Relaxed point defects in PbZrO3 (Pbam)

Each is one defect in a periodic cell, named by the atoms that it adds and removes. Nearby atoms may have rearranged, and its site needn't be the most stable one. Unless it was free, the lattice is the bulk crystal's, which may come from another functional.

One interstitial Na atom (NaO48Pb16Zr16), relaxed in r2SCAN with the lattice free:
81
Lattice="5.9588 0.0102 8.3322 5.9588 0.0102 -8.3322 -17.856 11.8655 0" pbc="T T T"
O -11.898 11.871 -6.587
Zr 4.401 1.434 -6.241
O 0.215 2.816 -6.191
O -6.156 9.046 -6.205
Zr -10.369 10.467 -6.205
O -2.955 5.899 -5.918
Pb -1.81 4.446 -4.339
O 4.727 1.429 -4.187
O -7.602 7.686 -4.191
Pb -7.121 10.095 -4.226
O -10.657 10.428 -4.152
Pb 1.191 1.762 -4.112
O 1.672 4.171 -4.147
Pb -4.12 7.411 -3.999
O -2.976 5.958 -2.421
O -5.945 5.924 -2.202
Zr 4.439 1.391 -2.133
O 0.226 2.811 -2.133
O 3.203 3.074 -2.071
Zr -4.463 4.428 -2.13
Zr 1.413 4.498 -2.075
O 0.014 5.934 -2.138
Zr -7.427 7.419 -2.13
Zr -1.384 7.37 -2.075
O -3.175 8.794 -2.071
O -6.145 9.042 -2.147
Zr -10.331 10.424 -2.098
O -14.873 11.856 -2.08
O -2.773 3.09 -2.003
O -9.116 8.757 -2.003
O -8.914 11.866 -1.983
O -11.888 11.851 -1.751
Pb 1.1 1.493 -0.003
Pb 7.076 1.524 -0.003
O 4.599 1.688 -0.003
O -1.301 1.757 -0.003
Pb 4.025 3.947 -0.003
Pb -1.802 4.127 -0.003
O 1.703 4.386 -0.003
O -4.284 4.47 -0.003
Na -5.945 5.924 -0.003
O -7.605 7.377 -0.003
O -1.675 7.482 -0.003
Pb -10.087 7.72 -0.003
Pb -3.996 7.92 -0.003
O -10.588 10.09 -0.003
O -4.57 10.18 -0.003
Pb -7.048 10.343 -0.003
Pb -12.989 10.354 -0.003
O -11.888 11.851 1.745
O -2.773 3.09 1.996
O -9.116 8.757 1.996
O -8.914 11.866 1.977
Zr 4.439 1.391 2.127
O 0.226 2.811 2.127
O 3.203 3.074 2.065
Zr -4.463 4.428 2.124
Zr 1.413 4.498 2.069
O 0.014 5.934 2.131
Zr -7.427 7.419 2.124
Zr -1.384 7.37 2.069
O -3.175 8.794 2.065
O -6.145 9.042 2.141
Zr -10.331 10.424 2.092
O -14.873 11.856 2.074
O -5.945 5.924 2.196
O -2.976 5.958 2.414
Pb -4.12 7.411 3.993
Pb 1.191 1.762 4.106
O 1.672 4.171 4.141
O -10.657 10.428 4.145
O 4.727 1.429 4.181
O -7.602 7.686 4.185
Pb -7.121 10.095 4.22
Pb -1.81 4.446 4.333
O -2.955 5.899 5.912
Zr 4.401 1.434 6.234
O 0.215 2.816 6.185
O -6.156 9.046 6.199
Zr -10.369 10.467 6.199
O -11.898 11.871 6.581
